Relaxed surfaces of Be2GeO4 (Pnma)

Miller indices refer to the conventional cell with roughly a = 4.6 Å, b = 5.7 Å, c = 9.9 Å. A slab's termination, or an adsorbate's site, needn't be the most stable one. Unless it was free, the lattice is the bulk crystal's, which may come from another functional.

A (011) slab (24 Be, 12 Ge and 48 O atoms), relaxed in r2SCAN:
84
Lattice="4.5913 0 0 0 11.3257 0 0 0 26.9698" pbc="T T F"
O 3.689 1.337 7
O 3.394 4.306 6.999
O 3.198 7 7
O 3.493 9.969 6.999
Be 0.631 1.326 7.274
Be 1.665 6.989 7.274
Ge 3.042 2.841 7.748
Be 3.868 5.591 7.697
Ge 3.845 8.504 7.748
Be 3.019 11.254 7.697
O 1.372 0.047 7.787
O 0.923 5.71 7.787
O 1.271 2.63 7.867
O 1.025 8.293 7.867
O 3.577 0.062 9.347
O 3.31 5.724 9.347
O 3.677 2.624 9.403
Ge 1.562 5.546 9.445
O 3.21 8.287 9.403
Ge 0.734 11.209 9.445
Be 0.699 2.719 9.488
Be 1.596 8.381 9.488
O 1.382 1.366 10.149
O 0.914 7.028 10.149
Be 3.015 1.375 10.222
Be 3.872 7.038 10.222
O 1.155 4.072 10.278
O 1.14 9.734 10.278
O 3.451 1.372 11.818
O 3.436 7.034 11.818
Be 0.724 4.081 11.864
O 3.689 4.079 11.943
Be 1.572 9.744 11.864
O 3.198 9.742 11.943
Be 3.02 2.731 12.623
Be 3.867 8.394 12.623
O 1.393 2.811 12.67
O 1.287 5.413 12.745
Ge 3.046 5.555 12.663
O 0.902 8.474 12.67
O 1.009 11.076 12.745
Ge 3.841 11.218 12.663
O 3.583 2.826 14.225
O 3.304 8.489 14.225
Ge 0.751 2.685 14.307
O 3.689 5.429 14.3
Be 0.725 5.509 14.347
Ge 1.545 8.348 14.307
O 3.198 11.092 14.3
Be 1.571 11.172 14.347
O 1.393 4.161 15.027
O 0.902 9.824 15.027
Be 3.019 4.159 15.106
Be 3.868 9.821 15.106
O 1.141 1.205 15.151
O 1.155 6.868 15.151
Be 1.576 1.202 16.748
O 3.451 4.168 16.692
Be 0.72 6.865 16.748
O 3.436 9.831 16.692
O 3.209 1.211 16.821
O 3.678 6.874 16.821
Ge 3.858 2.694 17.525
Be 2.995 5.521 17.482
Ge 3.029 8.357 17.525
Be 3.892 11.184 17.482
O 1.015 2.515 17.623
O 1.381 5.616 17.566
O 1.281 8.178 17.623
O 0.914 11.279 17.566
O 3.566 5.61 19.102
O 3.321 11.273 19.102
O 3.219 2.529 19.183
Ge 0.746 5.399 19.222
O 3.668 8.192 19.183
Ge 1.549 11.062 19.222
Be 1.572 2.649 19.273
Be 0.724 8.311 19.273
Be 3.961 1.251 19.696
Be 2.926 6.914 19.696
O 0.902 1.24 19.97
O 1.098 3.934 19.971
O 1.394 6.902 19.97
O 1.197 9.597 19.971

A (021) slab (32 Be, 16 Ge and 64 O atoms), relaxed in r2SCAN:
112
Lattice="4.5913 0 0 0 20.46 0 0 0 26.5312" pbc="T T F"
O 3.649 18.818 6.968
Be 0.604 18.737 7.249
O 1.353 17.351 7.393
O 3.406 1.299 7.632
Be 2.897 17.557 7.586
O 1.255 19.888 8.055
Ge 3.013 20.188 8.052
O 3.192 3.904 8.316
Be 1.659 3.826 8.589
Be 3.862 2.386 8.661
O 0.919 2.454 8.768
O 3.551 17.029 8.88
O 3.481 6.789 9.036
Ge 0.713 16.75 9.045
Ge 3.838 5.19 9.411
O 1.016 4.948 9.468
O 1.104 15.207 9.521
O 3.647 19.514 9.568
O 3.681 9.403 9.695
Be 0.668 19.595 9.712
Be 3.014 7.876 10.029
Be 0.622 9.331 9.961
O 1.353 18.137 9.96
O 1.366 7.963 10.144
Be 2.967 18.122 10.148
O 3.299 2.089 10.27
Ge 1.549 1.902 10.353
O 3.376 12.286 10.405
O 1.141 0.257 10.758
O 1.263 10.446 10.849
Ge 3.032 10.69 10.782
O 3.202 4.564 10.956
Be 1.59 14.822 10.964
Be 1.59 4.654 11.073
O 3.209 14.857 11.092
O 0.904 3.175 11.376
Be 3.881 13.369 11.376
Be 3.863 3.16 11.464
O 0.91 13.439 11.51
O 3.442 17.731 11.627
Ge 0.734 7.411 11.718
O 3.575 7.603 11.664
O 1.143 5.775 12.157
O 1.01 15.967 12.229
Ge 3.849 16.095 12.152
O 3.673 10.081 12.337
Be 0.723 20.354 12.346
Be 0.696 10.173 12.447
O 3.687 20.34 12.394
O 1.379 8.682 12.76
Be 3.011 8.679 12.819
O 1.393 18.92 12.806
Be 3.025 18.869 12.764
O 3.437 2.778 12.996
Ge 1.556 12.947 13.059
O 3.307 13.11 13.077
O 1.284 0.968 13.455
Ge 3.035 1.131 13.472
O 1.154 11.3 13.535
Be 1.581 5.399 13.713
O 3.198 15.618 13.725
O 3.213 5.396 13.772
Be 1.566 15.669 13.768
Be 3.895 3.905 14.085
O 0.905 14.198 14.137
O 0.919 3.997 14.194
Be 3.868 14.184 14.186
O 3.581 18.57 14.302
O 3.448 8.303 14.374
Ge 0.743 18.443 14.38
Ge 3.857 6.666 14.813
O 1.016 6.475 14.867
O 1.149 16.807 14.904
O 3.682 0.639 15.021
Be 0.729 10.918 15.067
Be 0.71 0.709 15.156
O 3.688 10.903 15.155
O 1.383 19.681 15.44
Be 3.001 9.424 15.458
O 1.39 9.514 15.575
Be 3.001 19.716 15.568
Ge 1.56 3.388 15.749
O 3.329 3.632 15.682
O 3.451 13.821 15.773
O 1.216 1.792 16.126
Ge 3.042 12.176 16.178
O 1.292 11.988 16.262
O 3.225 6.115 16.387
Be 1.625 16.415 16.383
Be 1.577 6.202 16.502
Be 3.97 4.747 16.57
O 3.238 16.401 16.571
O 0.911 4.675 16.836
Be 3.923 14.943 16.819
O 0.944 15.024 16.964
O 3.487 19.331 17.011
Ge 0.753 8.888 17.12
O 3.575 9.13 17.063
O 1.111 7.289 17.495
Ge 3.878 17.788 17.487
O 1.041 17.509 17.651
O 3.672 11.624 17.763
Be 2.932 10.252 17.942
Be 0.73 11.692 17.871
O 1.399 10.174 18.215
Ge 1.578 14.35 18.48
O 3.337 14.65 18.477
O 1.186 12.779 18.899
Be 1.694 16.981 18.945
O 3.239 17.187 19.138
Be 3.988 15.801 19.282
O 0.942 15.72 19.563

A (010) slab (16 Be, 8 Ge and 32 O atoms), relaxed in r2SCAN:
56
Lattice="4.5913 0 0 0 9.8377 0 0 0 25.1874" pbc="T T F"
O 1.345 6.617 6.988
O 3.641 8.14 6.988
Be 2.889 6.765 7.236
Be 0.594 7.991 7.236
O 3.542 5.895 8.332
O 1.247 8.862 8.332
O 3.391 0.943 8.429
O 1.095 3.976 8.429
Ge 0.707 5.595 8.412
Ge 3.003 9.162 8.412
Be 3.878 1.708 9.707
Be 1.582 3.211 9.707
O 1.349 6.665 9.681
O 3.644 8.092 9.681
O 0.909 1.716 9.834
O 3.204 3.203 9.834
Be 2.963 6.605 9.847
Be 0.667 8.152 9.847
Ge 1.548 0.823 11.2
O 3.302 0.971 11.229
O 1.007 3.948 11.229
Ge 3.844 4.096 11.2
O 3.441 5.812 11.161
O 1.146 8.945 11.161
O 0.896 1.727 12.57
Be 3.858 1.679 12.628
Be 1.563 3.24 12.628
O 3.192 3.192 12.57
O 1.399 6.645 12.617
Be 3.029 6.598 12.559
O 3.695 8.111 12.617
Be 0.733 8.159 12.559
O 3.446 0.893 14.027
O 1.15 4.026 14.027
Ge 0.747 5.742 13.987
O 3.585 5.889 13.959
O 1.289 8.867 13.959
Ge 3.043 9.015 13.987
Be 3.924 1.686 15.341
Be 1.629 3.233 15.341
O 1.387 6.635 15.354
O 3.683 8.122 15.354
O 0.947 1.746 15.507
O 3.243 3.173 15.507
Be 3.009 6.627 15.481
Be 0.713 8.13 15.481
Ge 1.588 0.676 16.775
Ge 3.884 4.243 16.775
O 3.496 5.862 16.759
O 1.2 8.895 16.759
O 3.345 0.976 16.856
O 1.049 3.943 16.856
Be 3.998 1.846 17.952
Be 1.702 3.072 17.952
O 0.951 1.698 18.2
O 3.246 3.221 18.2

A (110) slab (24 Be, 12 Ge and 48 O atoms), relaxed in r2SCAN:
84
Lattice="7.2506 0 0 0 9.8377 0 0 0 26.1219" pbc="T T F"
O 0.255 1.196 6.893
Be 1.423 0.43 7.362
O 4.826 1.833 7.72
O 1.324 8.734 7.822
Ge 6.304 1.112 8.117
O 2.541 0.921 8.4
Be 3.636 2.031 8.594
Be 0.032 8.162 8.583
O 6.139 9.242 8.722
O 6.202 4.256 8.85
O 0.142 6.784 9.192
Ge 2.371 9.173 9.195
Be 0.047 3.416 9.469
O 3.804 8.191 9.477
O 6.979 1.893 9.605
O 3.433 3.294 9.561
Ge 4.92 4.188 9.964
Be 5.15 9.036 9.972
O 1.127 4.196 10.3
Be 3.521 6.866 10.281
Ge 0.734 5.928 10.538
O 4.668 5.872 10.459
O 4.707 0.717 10.571
O 1.402 9.187 10.591
Be 6.067 1.7 10.933
Be 2.405 3.343 10.882
O 2.213 6.764 11.07
O 5.782 8.245 11.221
O 5.455 3.161 11.326
O 2.087 1.825 11.474
Be 5.528 6.664 11.64
Be 1.911 8.281 11.774
Ge 3.489 0.828 11.873
O 6.966 6.002 12.006
O 6.889 0.986 12.174
O 3.138 4.056 12.199
O 3.259 8.995 12.347
Ge 6.605 9.133 12.518
Be 4.56 3.303 12.647
Be 0.976 1.752 12.704
O 4.534 6.717 12.936
O 0.779 8.185 12.916
O 4.134 1.798 13.186
O 0.639 3.266 13.206
Be 0.442 6.671 13.418
Be 4.109 8.222 13.475
Ge 2.064 4.214 13.604
O 5.409 4.076 13.774
O 1.779 5.905 13.948
O 5.531 8.975 13.923
O 1.703 1.083 14.116
Ge 5.18 5.747 14.249
Be 6.758 3.362 14.348
Be 3.141 1.745 14.482
O 6.582 6.744 14.648
O 3.214 8.08 14.796
O 2.886 3.326 14.9
O 6.456 1.845 15.052
Be 2.602 6.619 15.189
Be 6.264 8.262 15.24
O 0.016 4.268 15.531
Ge 0.684 1.01 15.584
O 3.962 5.636 15.551
O 4.001 0.953 15.663
Be 5.148 1.947 15.84
O 0.291 9.115 15.821
Be 3.519 4.117 16.15
Ge 3.749 9.107 16.158
O 1.69 6.812 16.516
O 4.865 3.272 16.645
O 5.236 8.213 16.561
Be 1.371 8.335 16.653
O 1.276 1.865 16.93
Ge 6.298 4.254 16.927
O 2.466 9.175 17.272
O 2.53 4.323 17.4
Be 1.386 3.243 17.539
Be 5.033 6.95 17.528
O 6.127 5.84 17.722
Ge 2.364 6.03 18.004
O 0.094 3.815 18.3
O 3.843 6.752 18.402
Be 7.246 5.349 18.759
O 1.163 6.115 19.229
